Relaxed structures: In0.5Ga0.5Sb/AlSb on In0.25Al0.75Sb(001)

Each layer is strained to the substrate's lattice, and an alloy is one quasirandom cell.

A superlattice of the two layers (Al24Ga12In12Sb48), relaxed in r2SCAN:
96
Lattice="8.8459 0 0 0 8.8459 0 0 0 37.3587" pbc="T T T"
Ga 4.44 4.44 0.743
Ga 8.825 4.445 0.742
Ga 4.446 8.828 0.751
In 8.828 8.836 0.808
Sb 2.211 4.428 2.198
Sb 2.333 0.003 2.325
Sb 6.63 4.496 2.275
Sb 6.517 8.766 2.4
Ga 6.59 6.59 3.913
In 6.594 2.249 3.968
In 2.26 2.259 3.962
In 2.25 6.594 3.962
Sb 8.73 6.631 5.468
Sb 0.006 2.206 5.601
Sb 4.536 6.528 5.593
Sb 4.426 2.32 5.727
In 8.809 4.463 7.235
In 4.461 8.806 7.244
In 8.8 8.797 7.241
Ga 4.467 4.467 7.255
Sb 2.312 4.53 8.784
Sb 6.539 4.427 8.898
Sb 2.208 8.738 8.895
Sb 6.63 0.003 9.009
In 2.247 2.247 10.427
Ga 6.597 2.25 10.447
Ga 2.249 6.596 10.432
Ga 6.603 6.603 10.438
Sb 0.001 6.529 11.872
Sb 8.746 2.321 11.975
Sb 4.428 6.629 11.987
Sb 4.522 2.212 12.091
Ga 4.455 4.455 13.541
Ga 8.807 4.463 13.523
Ga 4.464 8.809 13.539
In 8.811 8.813 13.5
Sb 2.298 0 15.042
Sb 2.204 4.427 14.968
Sb 6.634 4.529 15.089
Sb 6.555 8.736 15.163
In 2.229 2.236 16.704
In 6.618 2.23 16.706
In 2.223 6.614 16.709
Ga 6.613 6.612 16.74
Sb 8.76 6.631 18.318
Sb 0 2.211 18.396
Sb 4.424 2.228 18.432
Sb 4.501 6.613 18.353
Al 4.438 4.44 19.908
Al 8.828 4.439 19.865
Al 4.437 8.826 19.871
Al 8.828 8.826 19.862
Sb 2.2 4.443 21.385
Sb 6.644 4.424 21.42
Sb 2.208 8.823 21.371
Sb 6.636 8.842 21.406
Al 2.207 2.207 22.882
Al 6.637 2.207 22.923
Al 2.207 6.636 22.922
Al 6.638 6.636 22.929
Sb 0.009 2.209 24.426
Sb 4.412 2.21 24.421
Sb 0.001 6.636 24.443
Sb 4.42 6.634 24.436
Al 4.42 0.002 25.948
Al 4.42 4.419 25.948
Al 0.003 0.003 25.95
Al 0.003 4.419 25.95
Sb 2.21 0 27.467
Sb 6.635 0.002 27.463
Sb 2.211 4.422 27.471
Sb 6.634 4.421 27.467
Al 2.209 2.208 28.984
Al 6.637 2.208 28.984
Al 2.209 6.637 28.985
Al 6.637 6.637 28.985
Sb 0.001 2.21 30.506
Sb 4.422 2.203 30.494
Sb 0.002 6.636 30.51
Sb 4.421 6.644 30.499
Al 0.004 0.003 32.031
Al 4.42 0.003 32.03
Al 0.004 4.42 32.026
Al 4.42 4.42 31.993
Sb 6.635 0.004 33.545
Sb 2.231 4.414 33.53
Sb 6.617 4.421 33.514
Sb 2.212 0.011 33.561
Al 6.622 2.226 35.05
Al 2.226 6.622 35.047
Al 6.622 6.622 35.04
Al 2.228 2.226 35.088
Sb 8.844 6.565 36.517
Sb 4.446 2.21 36.615
Sb 8.828 2.291 36.551
Sb 4.428 6.636 36.578
